Relaxed crystal structures

ZrMnFe (Amm2), relaxed in PBEsol:
{"group": "Amm2", "cell": {"a": 8.087, "b": 4.877, "c": 8.319}, "sites": [["Zr", "4c", 0.186, 0, 0], ["Zr", "4c", 0.3158, 0, 0.3317], ["Mn", "2a", 0, 0, 0.4935], ["Mn", "2b", 0.5, 0, 0.8342], ["Mn", "4d", 0, 0.2488, 0.2502], ["Fe", "4c", 0.2504, 0, 0.6668], ["Fe", "4e", 0.5, 0.2513, 0.5787]]}

Zr (P63/mmc), relaxed in PBEsol:
{"group": "P6_3/mmc", "cell": {"a": 3.184, "c": 5.116}, "sites": [["Zr", "2c", "1/3", "2/3", 0.25]]}
